Relaxed point defects in KSrBi2 (C2/m)

Each is one defect in a periodic cell, named by the atoms that it adds and removes. Nearby atoms may have rearranged, and its site needn't be the most stable one. Unless it was free, the lattice is the bulk crystal's, which may come from another functional.

One K vacancy (Bi24K11Sr12), relaxed in r2SCAN:
47
Lattice="-12.3612 0 0.534 -5.5061 7.5619 -10.2672 -5.5061 -7.5619 -10.2672" pbc="T T T"
Bi -12.518 0 -18.716
Sr -13.022 -2.53 -16.588
Bi -10.401 0 -16.557
Sr -13.022 2.53 -16.588
Sr -19.12 0 -16.313
Bi -16.574 -2.477 -16.193
Bi -16.574 2.477 -16.193
Bi -12.354 0 -14.131
Sr -9.744 -2.47 -14.049
Sr -9.744 2.47 -14.049
Bi -18.518 -2.559 -13.803
Bi -18.518 2.559 -13.803
Sr -15.94 0 -13.704
Bi -10.311 -4.994 -11.883
Bi -10.311 4.994 -11.883
Bi -10.417 0 -11.82
Bi -16.549 -2.522 -11.523
Bi -16.549 2.522 -11.523
K -6.836 -5.107 -11.417
K -6.876 0 -11.428
K -6.836 5.107 -11.417
K -13.027 -2.553 -11.171
K -13.027 2.553 -11.171
K -10.352 -2.579 -8.845
K -10.352 2.579 -8.845
K -16.559 -5.089 -8.574
K -16.496 0 -8.588
K -16.559 5.089 -8.574
Bi -6.829 -2.515 -8.497
Bi -6.829 2.515 -8.497
Bi -12.954 0 -8.18
Bi -13.103 -4.956 -8.125
Bi -13.103 4.956 -8.125
Sr -7.441 0 -6.316
Bi -4.857 -2.557 -6.223
Bi -4.857 2.557 -6.223
Sr -13.629 -2.463 -5.953
Sr -13.629 2.463 -5.953
Bi -10.998 0 -5.895
Bi -6.815 -2.498 -3.837
Bi -6.815 2.498 -3.837
Sr -4.232 0 -3.733
Sr -10.355 -2.533 -3.43
Bi -12.933 0 -3.439
Sr -10.355 2.533 -3.43
Bi -10.829 0 -1.252
K -6.986 0 -0.321

One Sr vacancy (Bi24K12Sr11), relaxed in r2SCAN:
47
Lattice="-12.3612 0 0.534 -5.5061 7.5619 -10.2672 -5.5061 -7.5619 -10.2672" pbc="T T T"
K -15.962 0 -18.877
Bi -12.411 0 -18.705
Sr -13.03 -2.528 -16.541
Sr -13.03 2.528 -16.541
Bi -10.46 0 -16.417
Bi -16.588 -2.601 -16.183
Bi -16.588 2.601 -16.183
Bi -12.425 0 -14.064
Sr -9.714 -2.506 -14.015
Sr -9.714 2.506 -14.015
Bi -18.514 -2.456 -13.8
Sr -16.081 0 -13.776
Bi -18.514 2.456 -13.8
Bi -10.363 0 -11.85
Bi -10.413 -5.03 -11.788
Bi -10.413 5.03 -11.788
Bi -16.546 -2.553 -11.51
K -6.851 0 -11.459
Bi -16.546 2.553 -11.51
K -6.848 -5.028 -11.393
K -6.848 5.028 -11.393
K -13.048 -2.468 -11.163
K -13.048 2.468 -11.163
K -10.32 -2.443 -8.878
K -10.32 2.443 -8.878
K -16.514 0 -8.628
K -16.447 -5.148 -8.5
Bi -6.819 -2.53 -8.472
Bi -6.819 2.53 -8.472
K -16.447 5.148 -8.5
Bi -12.899 -4.953 -8.25
Bi -12.899 4.953 -8.25
Bi -13.011 0 -8.167
Sr -7.443 0 -6.294
Bi -4.858 -2.516 -6.203
Bi -4.858 2.516 -6.203
Sr -13.623 -2.54 -6.01
Sr -13.623 2.54 -6.01
Bi -11.047 0 -5.909
Bi -6.82 -2.529 -3.822
Bi -6.82 2.529 -3.822
Sr -4.251 0 -3.69
Bi -13.023 0 -3.53
Sr -10.433 -2.535 -3.434
Sr -10.433 2.535 -3.434
Bi -11.04 0 -1.273
K -7.528 0 -0.802

One Bi vacancy (Bi23K12Sr12), relaxed in r2SCAN:
47
Lattice="-12.3612 0 0.534 -5.5061 7.5619 -10.2672 -5.5061 -7.5619 -10.2672" pbc="T T T"
K -15.813 0 -19.236
Bi -10.569 0 -16.7
Sr -12.922 -2.581 -16.485
Sr -12.922 2.581 -16.485
Bi -16.438 -2.495 -16.338
Sr -19.226 0 -16.308
Bi -16.438 2.495 -16.338
Sr -9.737 -2.436 -14.08
Bi -12.365 0 -14.147
Sr -9.737 2.436 -14.08
Bi -18.508 -2.489 -13.854
Bi -18.508 2.489 -13.854
Sr -15.908 0 -13.827
Bi -10.33 -5.009 -11.87
Bi -10.33 5.009 -11.87
Bi -10.428 0 -11.812
K -6.85 -4.893 -11.648
Bi -16.517 -2.482 -11.593
Bi -16.517 2.482 -11.593
K -6.85 4.893 -11.648
K -6.877 0 -11.485
K -13.015 -2.54 -11.221
K -13.015 2.54 -11.221
K -10.32 -2.549 -8.904
K -10.32 2.549 -8.904
K -16.496 -5.03 -8.599
K -16.491 0 -8.623
K -16.496 5.03 -8.599
Bi -6.813 -2.613 -8.54
Bi -6.813 2.613 -8.54
Bi -13.004 -5.067 -8.255
Bi -13.004 5.067 -8.255
Bi -12.949 0 -8.189
Sr -7.381 0 -6.392
Bi -4.812 -2.511 -6.262
Bi -4.812 2.511 -6.262
Sr -13.595 -2.56 -6.047
Sr -13.595 2.56 -6.047
Bi -10.971 0 -5.941
Bi -6.843 -2.505 -3.841
Sr -4.247 0 -3.758
Bi -6.843 2.505 -3.841
Bi -13.019 0 -3.578
Sr -10.417 -2.529 -3.465
Sr -10.417 2.529 -3.465
Bi -11.137 0 -1.203
K -7.544 0 -0.959
